Relaxed structures from a DFT study of an As dangling bond (backed by three Ga) near the interface of HfO2 on GaAs(110)

They can include metastable forms and reference structures, such as a clean host or a free molecule. Learned potentials proposed many of the starting structures, and made any amorphous part.

A reaction's end (As48Ga48H5Hf39O78, net moment 1 μB), relaxed in HSE06:
218
Lattice="11.3358 0 0 0 12.0234 0 -0.0142 0.5917 27.5038" pbc="T T T"
Ga 8.607 2.584 0.109
As 1.239 0.106 0.317
As 6.884 4.395 0.259
As 7.414 0.319 0.393
Ga 2.826 2.043 0.434
As 1.332 4.036 0.442
Ga 8.786 10.274 0.518
Ga 8.513 6.162 0.596
As 7.33 8.323 0.649
Ga 2.653 10.157 0.564
As 1.302 8.073 0.72
Ga 2.65 6.017 0.797
Ga 5.795 0.216 2.364
As 9.874 2.142 2.369
As 4.286 2.151 2.432
Ga 5.696 4.179 2.41
As 4.313 10.241 2.375
Ga 0.069 0.215 2.459
Ga 0.004 4.072 2.489
As 9.957 6.119 2.548
As 4.342 6.212 2.512
Ga 5.713 8.246 2.52
As 10.007 10.231 2.602
Ga 11.28 8.163 2.715
As 7.115 0.175 4.429
Ga 8.561 2.162 4.424
As 7.099 4.14 4.436
As 1.489 4.168 4.437
Ga 2.895 10.232 4.432
As 1.472 0.203 4.472
Ga 2.93 2.173 4.477
Ga 8.495 6.146 4.504
Ga 2.892 6.188 4.508
As 7.123 8.19 4.508
Ga 8.516 10.207 4.535
As 1.494 8.201 4.571
Ga 5.699 0.169 6.425
As 9.96 2.187 6.434
Ga 0.051 4.185 6.425
Ga 0.043 0.188 6.487
As 4.294 2.169 6.499
Ga 5.705 4.17 6.461
As 4.304 6.182 6.509
As 9.951 6.181 6.472
Ga 0.035 8.191 6.543
Ga 5.699 8.199 6.498
As 4.278 10.197 6.456
As 9.967 10.2 6.511
Ga 8.532 2.184 8.422
As 1.48 4.192 8.405
As 7.135 12.185 8.403
Ga 2.86 2.166 8.492
As 7.107 4.18 8.469
Ga 2.888 6.193 8.519
Ga 8.527 6.186 8.471
As 1.462 8.181 8.526
As 7.118 8.203 8.49
Ga 2.851 10.208 8.467
Ga 8.562 10.188 8.523
As 1.43 12.201 8.516
As 9.995 2.205 10.384
Ga 0.078 4.203 10.385
Ga 5.687 12.19 10.368
As 4.254 2.156 10.5
Ga 5.64 4.181 10.452
As 4.277 6.212 10.542
As 9.945 6.173 10.462
Ga 0.066 8.141 10.543
Ga 5.663 8.236 10.469
As 4.215 10.217 10.487
As 10.013 10.16 10.525
Ga 0.037 12.207 10.566
As 7.295 12.187 12.223
Ga 8.501 2.285 12.285
As 1.54 4.173 12.34
As 7.037 4.199 12.446
Ga 8.395 6.217 12.364
As 7.038 8.233 12.467
Ga 8.581 10.122 12.507
Ga 2.745 10.204 12.504
Ga 2.917 2.132 12.593
As 1.464 8.112 12.578
Ga 2.982 6.147 12.668
As 1.379 12.23 12.654
Ga 5.675 12.1 13.933
As 10.035 2.347 14.218
Ga 0.004 4.507 14.153
As 9.681 6.245 14.408
Ga 11.184 8.203 14.42
As 4.163 10.229 14.415
Ga 5.695 4.165 14.526
Ga 5.66 8.254 14.519
As 4.352 2.064 14.566
Ga 11.133 12.23 14.626
As 9.8 10.197 14.676
As 4.312 6.19 14.761
H 9.005 2.401 15.327
O 1.173 5.075 15.422
O 6.463 11.683 15.601
H 6.613 8.482 15.738
O 7.018 4.135 15.949
O 0.399 8.038 16.313
O 0.078 0.728 16.503
Hf 4.362 11.945 16.619
Hf 8.323 5.623 16.73
Hf 1.556 6.275 16.825
O 8.656 7.888 17.201
O 9.049 3.827 17.305
Hf 10.225 9.071 17.328
O 6.525 6.305 17.423
Hf 7.228 11.625 17.379
O 3.065 1.209 17.457
O 5.844 1.202 17.464
O 2.721 10.772 17.473
Hf 10.376 2.338 17.624
Hf 6.908 2.874 17.604
O 3.224 7.503 17.619
O 8.516 1.323 17.66
O 2.877 4.938 17.702
O 5.075 3.795 17.84
O 5.359 10.53 17.783
O 8.973 10.668 17.791
O 0.218 5.56 18.036
Hf 4.626 5.955 17.988
Hf 1.288 12.212 18.051
O 1.067 2.477 18.19
Hf 3.186 3.041 18.369
Hf 3.685 9.309 18.466
O 8.704 5.955 18.737
O 0.038 10.436 18.68
Hf 7.41 7.572 18.915
O 10.802 0.953 19.11
O 10.612 7.951 19.052
O 5.268 7.772 19.212
O 7.26 11.798 19.473
O 7.135 3.22 19.635
Hf 10.535 5.942 19.635
Hf 9.33 11.698 19.587
O 10.41 3.48 19.657
O 7.676 9.287 19.84
O 2.133 9.081 19.852
O 1.916 0.694 19.977
O 4.309 2.163 20.02
O 2.227 3.771 20.036
O 4.9 5.253 19.962
O 4.181 10.359 20.203
Hf 0.703 2.427 20.424
Hf 0.149 9.161 20.371
Hf 6.26 10.477 20.605
O 7.237 6.843 20.819
O 8.935 1.254 20.945
Hf 8.761 3.406 20.891
Hf 5.504 3.473 20.934
O 0.653 6.396 21.035
O 10.116 10.607 21.084
Hf 3.474 0.609 21.227
O 9.394 5.294 21.22
Hf 5.247 6.815 21.243
O 3.276 7.08 21.441
Hf 2.25 5.175 21.553
O 5.408 12.111 21.552
O 10.032 8.05 21.682
Hf 3.106 9.172 21.729
O 5.273 8.84 21.864
O 0.154 1.295 22.073
O 0.886 3.701 22.105
O 7.192 4.349 22.071
O 4.088 4.292 22.221
O 1.127 8.924 22.222
O 7.501 10.838 22.305
O 3.052 11.076 22.549
O 2.874 1.876 22.58
Hf 8.171 6.275 22.574
O 5.879 2.319 22.662
Hf 9.182 9.587 22.733
Hf 9.654 0.914 22.847
O 9.292 2.986 22.797
Hf 0.178 7.247 23.057
O 5.843 6.533 23.165
O 7.737 8.276 23.332
Hf 6.235 12.273 23.343
O 1.757 5.897 23.373
O 9.974 6.067 23.63
Hf 0.943 2.419 23.734
O 10.003 11.156 23.796
Hf 4.205 3.05 23.936
Hf 7.556 3.202 23.937
Hf 5.798 8.66 23.895
O 3.523 8.869 23.942
O 7.872 1.139 23.992
O 10.258 8.62 24.169
O 5.544 10.619 24.296
O 7.766 5.347 24.448
O 4.59 0.951 24.471
Hf 3.41 11.375 24.542
O 10.713 1.446 24.592
O 1.715 12.438 24.666
O 2.417 3.217 24.837
O 3.985 5.05 24.761
O 0.176 4.227 24.892
O 5.893 3.543 24.98
Hf 5.798 5.694 25.178
O 0.887 7.291 25.163
Hf 2.018 5.252 25.279
O 0.968 9.883 25.332
Hf 9.787 5.043 25.385
Hf 11.301 11.67 25.377
O 5.678 7.639 25.546
O 8.783 3.33 25.576
Hf 2.555 8.545 25.67
Hf 10.738 8.554 26.066
O 3.423 10.325 26.313
O 3.105 6.769 26.416
O 9.702 6.821 26.537
O 10.015 10.423 26.599
H 6.474 0.638 26.732
H 3.896 2.584 26.806
H 6.435 8.915 26.942

A reaction's end (As48Ga48H3Hf39O78, net moment 1 μB), relaxed in HSE06:
216
Lattice="11.3358 0 0 0 12.0234 0 -0.0142 0.5917 27.5038" pbc="T T T"
Ga 8.211 2.26 0.105
As 1.234 0.103 0.302
As 6.901 4.352 0.294
Ga 2.82 2.04 0.433
As 1.316 4.035 0.425
Ga 8.65 10.346 0.42
As 7.297 8.273 0.55
Ga 8.496 6.155 0.615
Ga 2.648 10.157 0.575
As 1.284 8.076 0.721
Ga 2.621 6.022 0.792
Ga 5.837 0.177 2.189
As 9.8 2.165 2.189
Ga 11.319 0.207 2.387
As 4.287 2.106 2.413
Ga 11.3 4.072 2.45
Ga 5.65 4.161 2.411
Ga 5.69 8.223 2.424
As 4.302 10.232 2.365
As 4.309 6.194 2.497
As 9.914 10.216 2.524
As 9.942 6.127 2.559
Ga 11.237 8.187 2.696
As 7.067 0.162 4.342
Ga 8.505 2.148 4.301
As 1.408 0.192 4.412
Ga 2.9 2.144 4.435
As 1.452 4.143 4.402
As 7.067 4.137 4.419
Ga 2.861 10.229 4.395
Ga 8.458 6.146 4.496
Ga 2.845 6.178 4.479
As 1.457 8.201 4.548
As 7.087 8.184 4.452
Ga 8.477 10.207 4.493
As 9.918 2.174 6.334
Ga 0.008 0.179 6.447
Ga 5.679 0.166 6.367
Ga 0.017 4.168 6.393
Ga 5.67 4.159 6.443
Ga 5.66 8.196 6.449
As 4.243 10.201 6.423
As 4.257 2.156 6.468
As 4.267 6.174 6.478
As 9.925 6.173 6.458
Ga 0.006 8.185 6.525
As 9.932 10.191 6.476
Ga 8.507 2.178 8.352
As 1.449 4.183 8.38
As 7.08 4.173 8.449
Ga 2.827 10.208 8.444
As 7.106 12.18 8.362
Ga 2.835 2.159 8.471
Ga 2.859 6.186 8.493
Ga 8.499 6.182 8.456
As 1.438 8.179 8.508
As 7.085 8.199 8.452
Ga 8.534 10.183 8.494
As 1.397 12.198 8.485
As 9.968 2.203 10.332
Ga 5.669 12.188 10.342
Ga 0.057 4.198 10.368
Ga 5.622 4.175 10.444
Ga 5.641 8.235 10.443
As 4.231 2.152 10.485
As 4.256 6.207 10.517
As 9.923 6.172 10.45
Ga 0.048 8.141 10.53
As 4.192 10.217 10.468
As 9.989 10.157 10.504
Ga 0.014 12.206 10.543
As 7.28 12.184 12.203
Ga 8.489 2.282 12.252
As 1.518 4.173 12.333
As 7.02 4.196 12.445
Ga 8.379 6.215 12.359
As 7.018 8.232 12.447
Ga 8.568 10.12 12.498
Ga 2.734 10.213 12.499
Ga 2.903 2.131 12.587
Ga 2.967 6.147 12.647
As 1.45 8.117 12.569
As 1.357 12.234 12.643
Ga 5.682 12.104 13.935
As 10.011 2.347 14.202
Ga 11.324 4.506 14.157
As 9.667 6.25 14.409
Ga 11.18 8.202 14.424
As 4.159 10.239 14.412
Ga 5.687 4.168 14.539
Ga 5.643 8.248 14.504
As 4.346 2.062 14.564
Ga 11.12 12.24 14.635
As 9.792 10.199 14.681
As 4.285 6.191 14.75
H 8.964 2.409 15.293
O 1.146 5.058 15.446
O 6.477 11.696 15.608
H 6.611 8.461 15.716
O 7.013 4.143 15.974
O 0.405 8.03 16.317
O 0.085 0.747 16.518
Hf 4.372 11.952 16.62
Hf 8.324 5.631 16.744
Hf 1.579 6.27 16.826
O 8.662 7.908 17.224
O 9.061 3.832 17.312
Hf 10.241 9.08 17.337
Hf 7.231 11.625 17.394
O 3.085 1.217 17.472
O 5.863 1.212 17.475
O 6.533 6.318 17.452
O 2.744 10.781 17.491
Hf 6.928 2.882 17.636
O 3.248 7.509 17.647
O 8.536 1.326 17.708
Hf 10.393 2.348 17.653
O 2.905 4.936 17.709
O 5.374 10.531 17.775
O 8.979 10.672 17.82
O 5.102 3.803 17.885
Hf 4.644 5.962 18.036
O 0.259 5.572 18.068
Hf 1.304 12.22 18.066
O 1.085 2.484 18.213
Hf 3.214 3.042 18.392
Hf 3.713 9.32 18.487
O 8.727 5.969 18.746
O 0.07 10.442 18.674
Hf 7.429 7.584 18.942
O 10.823 0.958 19.135
O 10.639 7.966 19.064
O 5.286 7.776 19.249
O 7.258 11.799 19.497
Hf 9.33 11.723 19.602
O 7.163 3.238 19.673
O 10.425 3.482 19.681
Hf 10.557 5.959 19.651
O 2.165 9.103 19.877
O 7.689 9.287 19.897
O 1.944 0.7 19.992
O 4.916 5.257 20.006
O 4.346 2.163 20.056
O 2.259 3.771 20.055
O 4.222 10.374 20.229
Hf 0.728 2.431 20.44
Hf 0.173 9.183 20.378
Hf 6.289 10.492 20.671
O 7.254 6.831 20.84
Hf 8.784 3.415 20.937
O 8.945 1.272 20.979
Hf 5.533 3.475 20.977
O 0.679 6.391 21.054
O 10.133 10.621 21.083
O 9.411 5.306 21.235
Hf 3.501 0.607 21.253
Hf 5.271 6.828 21.284
O 3.299 7.086 21.461
Hf 2.279 5.176 21.569
O 5.432 12.122 21.625
O 10.069 8.064 21.684
Hf 3.136 9.178 21.756
O 5.299 8.845 21.908
O 0.169 1.304 22.088
O 0.914 3.705 22.12
O 7.223 4.352 22.126
O 1.152 8.931 22.238
O 4.115 4.289 22.261
O 7.541 10.87 22.353
O 2.903 1.877 22.601
Hf 8.184 6.272 22.595
O 3.069 11.073 22.577
O 5.939 2.334 22.723
Hf 9.205 9.59 22.741
Hf 9.675 0.915 22.873
O 9.321 3.006 22.86
Hf 0.207 7.259 23.063
O 5.874 6.533 23.211
O 7.753 8.281 23.335
O 1.79 5.909 23.386
Hf 6.268 12.287 23.417
O 9.996 6.068 23.625
Hf 0.967 2.42 23.748
O 10.037 11.157 23.796
Hf 4.237 3.055 23.977
Hf 7.601 3.196 24.016
Hf 5.824 8.66 23.958
O 3.553 8.842 23.971
O 7.92 1.153 24.052
O 10.26 8.61 24.18
O 5.549 10.621 24.316
O 4.602 0.968 24.497
O 7.82 5.33 24.489
O 10.729 1.456 24.612
Hf 3.432 11.392 24.567
O 1.728 12.44 24.676
O 2.436 3.233 24.841
O 4.02 5.056 24.807
O 0.196 4.235 24.892
O 5.931 3.551 25.028
Hf 5.831 5.699 25.222
O 0.885 7.287 25.171
Hf 2.041 5.264 25.288
O 0.952 9.876 25.343
Hf 9.829 5.09 25.379
Hf 11.309 11.676 25.397
O 5.782 7.641 25.616
Hf 2.542 8.553 25.68
O 8.823 3.382 25.794
Hf 10.727 8.576 26.084
O 3.408 10.329 26.32
O 3.118 6.785 26.424
O 9.748 6.777 26.57
O 10.001 10.435 26.586
H 3.875 2.597 26.79
As 7.015 0.707 27.487
